Relaxed crystal structures

Mn3Fe2N3 (I4/mmm), relaxed in r2SCAN:
{"group": "I4/mmm", "cell": {"a": 2.922, "c": 19.48}, "sites": [["Mn", "2a", 0, 0, 0], ["Mn", "4e", 0, 0, 0.1971], ["Fe", "4e", 0, 0, 0.4022], ["N", "2b", 0, 0, 0.5], ["N", "4e", 0, 0, 0.3058]]}

Mn3Fe3Ge2Te2 (C2/m), relaxed in r2SCAN:
{"group": "C2/m", "cell": {"a": 7.387, "b": 4.069, "c": 11.322, "beta": 92.88}, "sites": [["Mn", "2a", 0, 0, 0], ["Mn", "4i", 0.0315, 0, 0.2753], ["Fe", "2c", 0, 0, 0.5], ["Fe", "4i", 0.3711, 0, 0.3798], ["Ge", "4i", 0.3108, 0, 0.6008], ["Te", "4i", 0.3427, 0, 0.1407]]}

MnFe3Ge2 (P21/m), relaxed in r2SCAN:
{"group": "P2_1/m", "cell": {"a": 5.147, "b": 4.125, "c": 7.216, "beta": 90.95}, "sites": [["Mn", "2e", 0.02, 0.25, 0.2607], ["Fe", "2e", 0.2068, 0.25, 0.597], ["Fe", "2e", 0.5173, 0.25, 0.2362], ["Fe", "2e", 0.6841, 0.25, 0.9044], ["Ge", "2e", 0.2032, 0.25, 0.9258], ["Ge", "2e", 0.7148, 0.25, 0.5718]]}

Mn3FeCrS5 (P3m1), relaxed in r2SCAN:
{"group": "P3m1", "cell": {"a": 3.576, "c": 14.804}, "sites": [["Fe", "1a", 0, 0, 0], ["S", "1b", "1/3", "2/3", 0.0988], ["Cr", "1a", 0, 0, 0.1931], ["S", "1c", "2/3", "1/3", 0.2904], ["Mn", "1a", 0, 0, 0.395], ["S", "1b", "1/3", "2/3", 0.4956], ["Mn", "1c", "2/3", "1/3", 0.5981], ["S", "1a", 0, 0, 0.6999], ["Mn", "1b", "1/3", "2/3", 0.8025], ["S", "1c", "2/3", "1/3", 0.9043]]}

ZnMn4Fe3N8 (P-4m2), relaxed in r2SCAN:
{"group": "P-4m2", "cell": {"a": 6.283, "c": 4.397}, "sites": [["Zn", "1a", 0, 0, 0], ["Fe", "1b", 0.5, 0.5, 0], ["Fe", "2g", 0, 0.5, 0.982], ["Mn", "4i", 0.2548, 0.2548, 0.5], ["N", "4j", 0.2529, 0, 0.2776], ["N", "4k", 0.2458, 0.5, 0.2551]]}

Mn5FeAs2Se2 (P4mm), relaxed in r2SCAN:
{"group": "P4mm", "cell": {"a": 3.938, "c": 12.125}, "sites": [["Mn", "2c", 0.5, 0, 0], ["As", "1a", 0, 0, 0.1379], ["Mn", "1b", 0.5, 0.5, 0.1772], ["Fe", "1a", 0, 0, 0.3459], ["As", "1b", 0.5, 0.5, 0.3808], ["Mn", "2c", 0.5, 0, 0.5108], ["Se", "1a", 0, 0, 0.6364], ["Se", "1b", 0.5, 0.5, 0.8743]]}

Mn3FeAs2 (P4mm), relaxed in r2SCAN:
{"group": "P4mm", "cell": {"a": 3.813, "c": 6.287}, "sites": [["Mn", "2c", 0.5, 0, 0], ["As", "1a", 0, 0, 0.2866], ["Mn", "1b", 0.5, 0.5, 0.3391], ["Fe", "1a", 0, 0, 0.6918], ["As", "1b", 0.5, 0.5, 0.7332]]}

Mn4FeCoAs4 (I222), relaxed in r2SCAN:
{"group": "I222", "cell": {"a": 11.001, "b": 5.938, "c": 5.84}, "sites": [["Fe", "2a", 0, 0, 0], ["Co", "2c", 0, 0, 0.5], ["Mn", "4e", 0.2569, 0, 0], ["Mn", "4f", 0.2557, 0, 0.5], ["As", "8k", 0.1191, 0.2408, 0.252]]}

MnFeNS (Pna21), relaxed in r2SCAN:
{"group": "Pna2_1", "cell": {"a": 6.079, "b": 6.947, "c": 5.662}, "sites": [["N", "4a", 0.0657, 0.1199, 0], ["S", "4a", 0.4044, 0.1245, 0.509], ["Fe", "4a", 0.055, 0.0991, 0.3374], ["Mn", "4a", 0.3768, 0.1611, 0.9317]]}
